Relaxed structures: R32 Ni3Se2(10-11) on R-3m PdCoO2(01-12)

2 cells of Ni3Se2(10-11) on 2 of PdCoO2(01-12), with [10-1-2] along [2-1-10]; the film is strained by +2.9% and −4.4% in the plane and +1.0% along its normal. The learned potential PET-MAD placed the film on the substrate, for up to three pairs of terminations. DFT then relaxed up to 6 Å on each side of the interface, with the rest of the substrate held and the rest of the film rigid, and the same atoms of each slab alone.

The interface (10 Co, 18 Ni, 20 O, 10 Pd and 12 Se atoms), relaxed in r2SCAN+rVV10:
70
Lattice="5.634 0 0 0 6.133 0 0 0 36" pbc="T T F"
O 1.409 2.368 6.525
O 4.226 2.368 6.525
Pd 1.411 0.484 7.096
Pd 4.228 0.484 7.096
Co 0.001 3.41 7.068
Co 2.818 3.41 7.068
O 1.41 4.635 7.512
O 4.227 4.635 7.512
O 0.001 3.045 8.871
O 2.818 3.045 8.871
Pd 0.001 1.116 9.402
Pd 2.818 1.116 9.402
Co 1.408 4.186 9.374
Co 4.225 4.186 9.374
O 0.001 5.323 9.911
O 2.818 5.323 9.911
O 1.41 3.7 11.207
O 4.227 3.7 11.207
Pd 1.409 1.773 11.736
Pd 4.226 1.773 11.736
Co 0 4.839 11.736
Co 2.817 4.839 11.736
O 1.408 5.982 12.262
O 4.226 5.982 12.258
O 0.002 4.36 13.563
O 2.819 4.356 13.561
Pd 0.008 2.437 14.078
Pd 2.816 2.432 14.067
Co 1.406 5.5 14.097
Co 4.232 5.506 14.09
O 0.009 0.517 14.603
O 2.816 0.507 14.583
O 1.405 5.036 15.939
O 4.23 5.044 15.92
Co 2.826 0.096 16.403
Pd 1.38 3.091 16.434
Pd 4.241 3.078 16.361
Co 5.626 0.067 16.471
O 4.218 1.187 16.88
O 1.437 1.16 16.984
Ni 1.923 0.69 18.792
Se 2.83 2.929 18.805
Ni 5.035 3.443 18.846
Se 5.475 5.678 18.782
Ni 4.193 1.282 19.813
Ni 1.443 4.413 19.865
Ni 0.632 0.491 20.925
Se 2.839 5.917 20.933
Se 0.08 2.753 20.974
Ni 3.532 3.59 20.952
Ni 2.077 0.507 23.046
Se 2.726 2.801 23.008
Ni 4.923 3.561 23.048
Se 5.521 5.847 23.011
Ni 4.196 1.32 24.093
Ni 1.379 4.386 24.093
Ni 0.68 0.503 25.147
Ni 3.497 3.569 25.147
Se 0.062 2.788 25.169
Se 2.879 5.855 25.169
Ni 2.154 0.481 27.232
Se 2.712 2.813 27.223
Ni 4.971 3.548 27.232
Se 5.529 5.88 27.223
Ni 4.186 1.367 28.344
Ni 1.369 4.434 28.344
Ni 0.725 0.675 29.202
Ni 3.542 3.742 29.202
Se 0.002 2.854 29.496
Se 2.819 5.92 29.496

The strained slab of R32 Ni3Se2(10-11) alone (18 Ni and 12 Se atoms), relaxed in r2SCAN+rVV10:
30
Lattice="5.634 0 0 0 6.133 0 0 0 24" pbc="T T F"
Se 2.825 2.856 6.614
Se 0.008 5.923 6.614
Ni 2.103 0.671 6.883
Ni 4.92 3.737 6.883
Ni 4.269 1.361 7.748
Ni 1.452 4.427 7.748
Ni 0.685 0.5 8.853
Se 0.109 2.814 8.87
Ni 3.502 3.567 8.853
Se 2.926 5.88 8.87
Ni 2.127 0.503 10.949
Se 2.751 2.792 10.922
Ni 4.944 3.569 10.949
Se 5.568 5.859 10.922
Ni 4.235 1.324 12.002
Ni 1.418 4.39 12.002
Ni 0.72 0.507 13.056
Se 0.102 2.792 13.078
Ni 3.537 3.573 13.056
Se 2.919 5.859 13.078
Ni 2.194 0.485 15.141
Se 2.751 2.817 15.132
Ni 5.011 3.552 15.141
Se 5.568 5.884 15.132
Ni 4.226 1.371 16.253
Ni 1.409 4.438 16.253
Ni 0.765 0.679 17.111
Ni 3.582 3.746 17.111
Se 0.042 2.858 17.404
Se 2.859 5.924 17.404
